Relaxed point defects in PaNi2Si2 (I4/mmm)

Each is one defect in a periodic cell, named by the atoms that it adds and removes. Nearby atoms may have rearranged, and its site needn't be the most stable one. Unless it was free, the lattice is the bulk crystal's, which may come from another functional.

One interstitial H atom (HNi4Pa2Si4), relaxed in r2SCAN with the lattice free:
11
Lattice="2.0084 -2.0102 -4.6848 -2.0104 1.9801 -4.6728 4.0189 3.9904 0.0138" pbc="T T T"
Si 2.006 2.009 -8.214
Ni 2.014 3.937 -7.027
Si -0.007 0.005 -5.93
Pa 2.036 1.97 -4.762
H 0 2.171 -3.904
Si 4.016 3.903 -3.535
Ni 2.005 0.024 -2.439
Ni 2.007 4.02 -2.421
Ni -0.002 1.933 -2.34
Si 2.018 2.012 -1.257
Pa 3.993 3.984 -0.079
